Relaxed point defects in Si5As6O25 (R-3)

Each is one defect in a periodic cell, named by the atoms that it adds and removes. Nearby atoms may have rearranged, and its site needn't be the most stable one. Unless it was free, the lattice is the bulk crystal's, which may come from another functional.

One O vacancy (As18O74Si15), relaxed in r2SCAN:
107
Lattice="-4.0338 -2.3289 -8.3933 -12.1015 -6.9868 0 4.0338 16.3025 8.3933" pbc="T T T"
O -5.382 -1.825 -7.482
O -7.49 -3.259 -6.451
O -9.558 -4.872 -6.43
As -14.918 -7.578 -6.28
O -3.04 1.185 -6.324
As -11.141 -4.315 -6.052
As -6.199 -2.188 -6.058
Si -8.063 -4.651 -5.823
O -9.301 -0.701 -5.567
O -6.834 -0.735 -5.589
O -13.383 -7.699 -5.506
O -12.09 -5.571 -5.548
O -3.975 -0.906 -4.968
O -13.384 -3.055 -4.906
O -10.849 -3.117 -4.896
Si -12.154 -7.015 -4.585
Si -8.062 0.002 -4.57
O -8.063 -4.642 -4.217
O -4.075 2.394 -4.172
Si -12.103 -2.348 -3.872
Si -4.041 -2.28 -3.927
O -13.374 -6.253 -3.487
O -8.104 -1.469 -3.531
O -6.784 0.712 -3.533
O -9.326 0.765 -3.525
O -4.069 5.53 -3.495
O -10.866 -1.651 -2.869
O -13.339 -1.627 -2.882
O -5.277 -1.591 -2.904
O -2.825 -1.622 -2.868
O -12.12 -3.768 -2.827
O -8.098 3.243 -2.846
Si -12.087 2.26 -2.652
Si -8.058 -4.647 -2.613
Si -4.045 2.34 -2.578
As -13.08 -5.036 -2.371
As -9.291 -1.819 -2.382
As -5.887 -0.145 -2.387
As -9.035 1.963 -2.371
As -1.848 6.816 -2.386
As -5.256 5.172 -2.35
O -8.995 -3.466 -1.997
O -12.623 0.861 -2.027
O -4.615 0.936 -1.977
O -10.619 2.536 -2.006
O -2.543 2.525 -1.959
O -4.952 3.534 -1.932
O -12.345 -5.618 -0.974
O -9.247 -0.917 -0.989
O -6.71 -0.564 -1.006
O -8.289 1.464 -0.975
O -5.205 6.097 -0.972
O -2.651 6.439 -0.984
O -4.23 8.468 -0.99
Si -8.074 -0.018 -0.016
Si -4.025 7 -0.011
O -7.856 -1.49 0.944
O -6.891 0.882 0.947
O -9.442 0.534 0.965
O -3.813 5.531 0.962
O -5.391 7.561 0.969
O -2.857 7.913 0.958
O 0.331 12.653 1.015
O -7.116 3.443 1.911
O -9.53 4.428 1.937
O -7.476 6.044 1.944
O -1.483 4.437 1.986
O 0.524 6.087 1.998
O -3.096 10.458 1.972
As -6.837 1.798 2.329
As -3.051 5.018 2.348
As -6.213 7.142 2.349
As -10.266 0.133 2.353
As -2.811 8.808 2.357
As 1.021 11.995 2.38
Si -8.027 4.633 2.537
Si 0.02 4.648 2.611
O -4.012 3.751 2.824
O -6.845 8.586 2.845
O -1.239 8.625 2.844
O 0.038 10.727 2.779
O 1.237 8.58 2.859
O -8.024 1.458 3.479
O -2.79 6.226 3.499
O -5.337 6.296 3.517
O -4 8.464 3.509
O -1.277 13.232 3.46
O 1.313 13.17 3.532
Si 0.004 9.315 3.839
O -8.021 4.6 4.14
Si -4.038 6.99 4.543
O -8.08 7.809 4.892
O -6.814 10.005 4.894
O 1.3 10.029 4.871
O -1.24 10.108 4.857
O -2.791 7.679 5.543
O -0.032 12.585 5.513
O -5.261 7.726 5.583
As 2.772 14.368 5.92
As -5.89 9.19 6.034
As -0.951 11.308 6.012
O -9.064 5.738 6.303
O -4.599 10.259 6.395
O -2.536 11.854 6.401
O 2.861 15.155 7.397
O -6.651 8.889 7.513
Si 3.885 16.139 8.239
